Relaxed structures: YScO3/KTaO3 on KNbO3(001)

Each layer is strained to the substrate's lattice, and an alloy is one ordered cell. In a superlattice, the layers' middles were held while the interfaces relaxed.

Bulk YScO3, strained in its (001) plane, started from a⁻a⁻c⁻ tilts (YScO3), relaxed in r2SCAN:
{"group": "C2/c", "cell": {"a": 9.644, "b": 5.652, "c": 5.652, "beta": 125.43}, "sites": [["O", "4e", 0, 0.1448, 0.25], ["O", "8f", 0.2015, 0.4335, 0.1357], ["Sc", "4d", 0.25, 0.25, 0.5], ["Y", "4e", 0, 0.241, 0.75]]}

A superlattice of the two layers (11 K, 72 O, 13 Sc, 11 Ta and 13 Y atoms), relaxed in r2SCAN:
120
Lattice="5.652 0 0 0 5.652 0 0 0 47.2942" pbc="T T T"
Ta 5.551 5.649 0.013
O 3.96 1.026 0.069
O 4.618 3.924 0.065
O 0.124 -0.001 1.948
K 0.017 2.767 2.066
O 2.731 2.825 2.055
K 2.808 5.597 2.071
O 1.415 1.384 4.035
O 4.25 1.39 3.967
Ta 2.83 2.782 3.963
O 1.403 4.227 4.036
O 4.251 4.233 3.967
Ta 0.016 5.61 4.023
K 0 2.811 5.993
O 2.841 2.821 6.002
K 2.832 5.637 5.993
O 5.637 5.644 5.983
Ta 0 0 7.976
O 1.413 1.413 7.976
O 4.239 1.413 7.976
Ta 2.826 2.826 7.976
O 1.413 4.239 7.976
O 4.239 4.239 7.976
O 0 0 9.97
K 2.826 0 9.97
K 0 2.826 9.97
O 2.826 2.826 9.97
Ta 0 0 11.964
O 1.413 1.413 11.964
O 4.239 1.413 11.964
Ta 2.826 2.826 11.964
O 1.413 4.239 11.964
O 4.239 4.239 11.964
O 0 0 13.958
K 2.826 0 13.958
K 0 2.826 13.958
O 2.826 2.826 13.958
Ta 0.013 0.002 15.949
O 1.406 1.414 15.916
Ta 2.824 2.825 15.943
O 1.41 4.24 15.926
O 4.237 1.415 15.97
O 4.233 4.24 15.982
O 0.087 0.005 17.944
K 2.822 0.024 17.913
K 0.005 2.843 17.908
O 2.717 2.791 17.935
O 4.246 1.393 19.783
O 4.255 4.218 19.773
Ta 2.862 2.936 19.927
Ta 5.625 0.078 19.95
O 1.454 4.254 20.091
O 1.483 1.31 20.182
O 3.134 2.686 21.813
O 5.166 5.613 21.842
K 0.039 2.95 21.942
Y 2.883 0.426 22.134
O 1.362 1.579 23.526
O 1.957 4.671 23.497
Sc 2.843 2.879 23.939
Sc 0.15 5.605 23.911
O 4.048 1.126 24.21
O 4.591 3.973 24.477
Y 2.958 5.386 25.743
O 0.761 0.306 25.864
Y 5.621 2.509 25.857
O 2.133 3.189 25.856
O 3.98 1.119 27.183
O 4.631 3.886 27.338
Sc 0.034 0 27.791
Sc 2.863 2.851 27.796
O 1.134 1.739 28.298
O 1.754 4.561 28.335
O 3.57 2.491 29.739
Y 0.082 3.149 29.716
O 4.928 5.341 29.739
Y 2.756 0.318 29.756
O 1.086 1.748 31.182
O 1.74 4.574 31.182
Sc 0 0 31.688
Sc 2.826 2.826 31.688
O 3.912 1.078 32.193
O 4.566 3.904 32.193
O 0.725 0.327 33.638
Y 5.586 2.513 33.638
O 2.101 3.153 33.638
Y 2.892 5.339 33.638
O 3.912 1.078 35.084
O 4.566 3.904 35.084
Sc 0 0 35.589
Sc 2.826 2.826 35.589
O 1.086 1.748 36.095
O 1.74 4.574 36.095
Y 2.76 0.313 37.54
O 3.551 2.499 37.54
Y 0.066 3.139 37.54
O 4.927 5.325 37.54
O 1.082 1.754 38.981
O 1.733 4.577 38.978
Sc 5.65 0.008 39.479
Sc 2.819 2.834 39.483
O 3.916 1.095 39.994
O 4.548 3.928 40.014
O 0.739 0.343 41.419
Y 5.571 2.518 41.431
O 2.088 3.164 41.424
Y 2.897 5.348 41.435
O 3.928 1.088 42.869
O 4.597 3.893 42.921
Sc 0.033 0.006 43.349
Sc 2.805 2.835 43.364
O 1.087 1.753 43.897
O 1.78 4.609 43.851
Y 2.749 0.335 45.34
O 3.464 2.544 45.292
Y 0.003 3.129 45.328
O 5.017 5.399 45.302
O 1.122 1.53 46.794
O 1.57 4.474 46.772
Sc 2.873 2.868 47.288
